Relaxed structures from a DFT study of these cases:
- the etch step (*Si)2(*SiH)SiH + F2(g) → (*Si)(*SiH)SiHF + *SiF (F2 breaking the Si-Si back bond; biaxially strained by +2%) on Si(100)-(2×1), with one H on each dimer atom
- the etch step F2(g) → F (on a further Si and a further Si) + F (on the site's neighbour Si), with the surface's Si-Si parted (the first reaction of F2 near the Si-Si back bond of (*Si)2(*SiH)SiH; biaxially strained by +2%) on Si(100)-(2×1), with one H on each dimer atom

They can include metastable forms, forms that only their symmetry keeps from distorting, and reference structures, such as a clean host or a free molecule. Many lattices were held, and may come from another functional. Learned potentials proposed many of the starting structures, and made any amorphous part.

A slab (24 H and 56 Si atoms), relaxed in r2SCAN+rVV10 with the first 32 atoms held:
80
Lattice="11.089 0 0 0 11.089 0 0 0 22.5" pbc="T T F"
H 0.822 0.822 6.005
H 6.364 0.82 6
H 1.95 1.95 6.005
H 7.497 1.953 6
H 3.594 3.594 6.005
H 9.136 3.592 6
H 4.723 4.723 6.005
H 10.269 4.725 6
H 0.82 6.364 6
H 6.366 6.366 6.005
H 1.953 7.497 6
H 7.495 7.495 6.005
H 3.592 9.136 6
H 9.139 9.139 6.005
H 4.725 10.269 6
H 10.267 10.267 6.005
Si 0 0 6.928
Si 5.545 0 6.928
Si 2.772 2.772 6.928
Si 8.317 2.772 6.928
Si 0 5.545 6.928
Si 5.545 5.545 6.928
Si 2.772 8.317 6.928
Si 8.317 8.317 6.928
Si 4.158 1.386 8.287
Si 9.703 1.386 8.287
Si 1.386 4.158 8.287
Si 6.931 4.158 8.287
Si 4.158 6.931 8.287
Si 9.703 6.931 8.287
Si 1.386 9.703 8.287
Si 6.931 9.703 8.287
Si 8.293 0.024 9.619
Si 5.568 2.749 9.619
Si 11.065 2.796 9.619
Si 8.34 5.521 9.619
Si 2.749 5.568 9.619
Si 0.024 8.293 9.619
Si 5.521 8.34 9.619
Si 2.796 11.065 9.619
Si 1.385 1.386 10.864
Si 4.158 4.158 10.864
Si 6.93 6.93 10.864
Si 9.703 9.703 10.864
Si 6.931 1.386 11.045
Si 9.704 4.159 11.045
Si 1.386 6.931 11.045
Si 4.159 9.703 11.045
Si 0 0 12.154
Si 2.772 2.772 12.152
Si 5.544 5.544 12.154
Si 8.317 8.316 12.151
Si 5.544 0 12.43
Si 8.317 2.773 12.429
Si 0 5.544 12.431
Si 2.773 8.317 12.429
Si 9.79 1.299 13.638
Si 4.071 1.473 13.638
Si 1.473 4.071 13.638
Si 6.844 4.245 13.638
Si 4.245 6.844 13.639
Si 9.616 7.018 13.637
Si 7.018 9.615 13.637
Si 1.299 9.789 13.638
Si 2.24 0.532 14.826
Si 0.532 2.241 14.827
Si 5.013 3.303 14.826
Si 3.304 5.012 14.826
Si 7.786 6.076 14.826
Si 6.077 7.785 14.825
Si 10.557 8.848 14.826
Si 8.848 10.557 14.825
H 2.597 0.175 16.232
H 0.176 2.597 16.232
H 5.369 2.946 16.231
H 2.948 5.368 16.232
H 8.142 5.72 16.231
H 5.721 8.142 16.231
H 10.912 8.492 16.232
H 8.49 10.913 16.23

A slab (2 F, 24 H and 56 Si atoms), relaxed in r2SCAN+rVV10 with the first 32 atoms held:
82
Lattice="11.089 0 0 0 11.089 0 0 0 25" pbc="T T F"
H 0.822 0.822 6.005
H 6.364 0.82 6
H 1.95 1.95 6.005
H 7.497 1.953 6
H 3.594 3.594 6.005
H 9.136 3.592 6
H 4.723 4.723 6.005
H 10.269 4.725 6
H 0.82 6.364 6
H 6.366 6.366 6.005
H 1.953 7.497 6
H 7.495 7.495 6.005
H 3.592 9.136 6
H 9.139 9.139 6.005
H 4.725 10.269 6
H 10.267 10.267 6.005
Si 0 0 6.928
Si 5.545 0 6.928
Si 2.772 2.772 6.928
Si 8.317 2.772 6.928
Si 0 5.545 6.928
Si 5.545 5.545 6.928
Si 2.772 8.317 6.928
Si 8.317 8.317 6.928
Si 4.158 1.386 8.287
Si 9.703 1.386 8.287
Si 1.386 4.158 8.287
Si 6.931 4.158 8.287
Si 4.158 6.931 8.287
Si 9.703 6.931 8.287
Si 1.386 9.703 8.287
Si 6.931 9.703 8.287
Si 8.291 0.029 9.613
Si 5.557 2.769 9.631
Si 11.064 2.793 9.627
Si 8.325 5.53 9.634
Si 2.757 5.562 9.616
Si 0.029 8.29 9.612
Si 5.537 8.326 9.604
Si 2.794 11.063 9.61
Si 9.685 9.68 10.846
Si 1.393 1.378 10.875
Si 4.185 4.21 10.898
Si 6.87 6.891 10.897
Si 6.938 1.397 11.036
Si 1.402 6.938 11.03
Si 4.182 9.704 10.999
Si 9.706 4.166 11.052
Si 2.782 2.795 12.132
Si 8.276 8.311 12.116
Si 11.032 11.081 12.155
Si 5.404 5.675 12.296
Si 5.543 0.001 12.394
Si 8.304 2.792 12.437
Si 0.039 5.543 12.428
Si 2.851 8.285 12.379
Si 1.556 9.968 13.437
Si 4.14 1.532 13.589
Si 1.5 4.069 13.646
Si 6.806 4.277 13.591
Si 9.548 6.962 13.57
Si 6.971 9.595 13.605
Si 9.785 1.307 13.658
Si 4.034 7.052 14.085
Si 2.34 0.628 14.787
Si 0.552 2.246 14.821
Si 5.057 3.308 14.832
Si 7.77 6.042 14.815
F 0.654 9.103 14.791
Si 8.708 10.621 14.828
Si 3.307 4.945 14.915
Si 6.133 7.791 14.904
Si 10.067 8.672 15.075
F 3.165 7.926 15.262
H 2.652 0.1 16.145
H 0.212 2.578 16.235
H 5.425 2.872 16.212
H 8.231 5.688 16.191
H 8.297 11.01 16.209
H 2.867 5.075 16.338
H 6.028 8.25 16.324
H 10.219 8.264 16.494

A slab (2 F, 24 H and 56 Si atoms), relaxed in r2SCAN+rVV10 with the first 32 atoms held:
82
Lattice="11.089 0 0 0 11.089 0 0 0 22.5" pbc="T T F"
H 0.822 0.822 6.005
H 6.364 0.82 6
H 1.95 1.95 6.005
H 7.497 1.953 6
H 3.594 3.594 6.005
H 9.136 3.592 6
H 4.723 4.723 6.005
H 10.269 4.725 6
H 0.82 6.364 6
H 6.366 6.366 6.005
H 1.953 7.497 6
H 7.495 7.495 6.005
H 3.592 9.136 6
H 9.139 9.139 6.005
H 4.725 10.269 6
H 10.267 10.267 6.005
Si 0 0 6.928
Si 5.545 0 6.928
Si 2.772 2.772 6.928
Si 8.317 2.772 6.928
Si 0 5.545 6.928
Si 5.545 5.545 6.928
Si 2.772 8.317 6.928
Si 8.317 8.317 6.928
Si 4.158 1.386 8.287
Si 9.703 1.386 8.287
Si 1.386 4.158 8.287
Si 6.931 4.158 8.287
Si 4.158 6.931 8.287
Si 9.703 6.931 8.287
Si 1.386 9.703 8.287
Si 6.931 9.703 8.287
Si 8.293 0.026 9.616
Si 5.562 2.76 9.623
Si 11.075 2.788 9.609
Si 8.309 5.533 9.6
Si 2.755 5.568 9.621
Si 0.041 8.287 9.617
Si 5.517 8.339 9.63
Si 2.801 11.056 9.639
Si 9.721 9.704 10.838
Si 1.402 1.4 10.883
Si 4.172 4.185 10.886
Si 6.916 6.929 10.886
Si 6.917 1.387 11.037
Si 9.658 4.141 10.968
Si 1.401 6.919 11.056
Si 4.154 9.673 11.087
Si 8.327 8.339 12.124
Si 0.024 11.07 12.141
Si 2.788 2.814 12.182
Si 5.555 5.539 12.221
Si 10.994 5.541 12.319
Si 5.531 0.02 12.436
Si 8.333 2.76 12.396
Si 2.793 8.258 12.517
Si 1.242 4.003 13.515
Si 9.78 1.264 13.598
Si 6.918 4.231 13.643
Si 9.63 7.036 13.595
Si 7.064 9.674 13.598
Si 4.07 1.509 13.674
Si 1.317 9.786 13.651
Si 4.356 6.85 13.787
F 1.995 5.031 14.532
Si 2.228 0.545 14.841
Si 0.467 2.195 14.811
Si 7.847 6.1 14.813
Si 6.205 7.876 14.809
Si 10.57 8.846 14.816
Si 8.868 10.559 14.812
Si 5.225 3.17 14.925
Si 4.299 5.258 15.603
H 0.1 2.634 16.189
H 5.819 2.567 16.158
H 8.232 5.752 16.211
H 5.873 8.241 16.217
H 10.908 8.466 16.218
H 8.497 10.933 16.208
H 2.569 0.199 16.252
H 5.477 5.703 16.415
F 3.138 5.256 16.708
